Relaxed structures: AlAs/Al0.0625Ga0.9375As0.1875Sb0.8125 on In0.375Al0.625As(001)

Each layer is strained to the substrate's lattice, and an alloy is one quasirandom cell.

A superlattice of the two layers (Al26As29Ga22Sb19), relaxed in r2SCAN:
96
Lattice="8.235 0 0 0 8.235 0 0 0 35.1545" pbc="T T T"
Al 0.022 0 0.697
Al 4.094 0 0.698
Al 0.019 4.117 0.69
Al 4.096 4.117 0.695
As 2.058 0 2.103
As 6.176 0 2.056
As 2.057 4.118 2.097
As 6.177 4.118 2.055
Al 6.176 2.059 3.445
Al 6.176 6.176 3.445
Al 2.058 2.06 3.471
Al 2.058 6.175 3.471
As 4.123 2.059 4.833
As 8.228 2.059 4.834
As 4.123 6.176 4.833
As 8.228 6.176 4.834
Al 4.12 0 6.211
Al 8.232 0 6.212
Al 4.12 4.118 6.212
Al 8.232 4.118 6.212
As 2.058 0 7.589
As 6.176 0 7.589
As 2.059 4.118 7.588
As 6.176 4.118 7.589
Al 2.059 2.059 8.971
Al 6.176 2.059 8.964
Al 2.059 6.176 8.971
Al 6.176 6.176 8.964
As 4.123 2.059 10.344
As 8.229 2.06 10.345
As 4.123 6.176 10.344
As 8.229 6.176 10.345
Al 4.126 0 11.722
Al 8.227 0 11.722
Al 4.126 4.118 11.724
Al 8.228 4.118 11.726
As 2.059 0 13.076
As 6.176 0 13.123
As 2.061 4.117 13.081
As 6.176 4.117 13.125
Al 2.06 2.057 14.448
Al 2.06 6.178 14.448
Al 6.176 2.059 14.51
Al 6.176 6.176 14.51
As 0.033 2.054 15.852
As 4.086 2.054 15.853
As 0.033 6.181 15.852
As 4.086 6.181 15.853
Al 0.095 0 17.239
Ga 0.09 4.117 17.233
Ga 4.027 4.117 17.234
Ga 4.041 0 17.257
As 2.058 0 18.71
As 2.058 4.117 18.702
Sb 6.175 4.117 18.725
Sb 6.18 0 18.775
Ga 2.059 2.06 20.109
Ga 2.059 6.175 20.11
Ga 6.173 2.085 20.323
Ga 6.173 6.15 20.322
Sb 0.058 2.083 21.806
Sb 4.057 2.085 21.807
Sb 0.058 6.152 21.806
Sb 4.057 6.15 21.807
Ga 4.1 0 23.35
Ga 0.016 0 23.351
Ga 0.108 4.117 23.446
Ga 4.007 4.117 23.447
Sb 2.059 0 24.936
Sb 6.175 0 24.936
As 2.059 4.117 24.933
Sb 6.174 4.117 24.941
Ga 2.061 2.158 26.407
Ga 2.061 6.077 26.407
Ga 6.174 2.062 26.541
Ga 6.174 6.173 26.541
Sb 0.055 2.077 28.06
Sb 4.064 2.08 28.069
Sb 0.055 6.158 28.06
Sb 4.064 6.155 28.069
Ga 4 0 29.646
Al 0.133 0 29.658
Ga 0.092 4.117 29.675
Ga 4.024 4.117 29.688
Sb 6.171 0 31.123
As 2.066 0 31.161
As 2.055 4.117 31.155
Sb 6.178 4.117 31.166
Ga 2.06 2.061 32.56
Ga 2.06 6.174 32.56
Ga 6.172 2.049 32.722
Ga 6.172 6.186 32.722
Sb 0.041 2.054 34.227
Sb 4.074 2.057 34.232
Sb 0.041 6.181 34.228
Sb 4.074 6.178 34.232
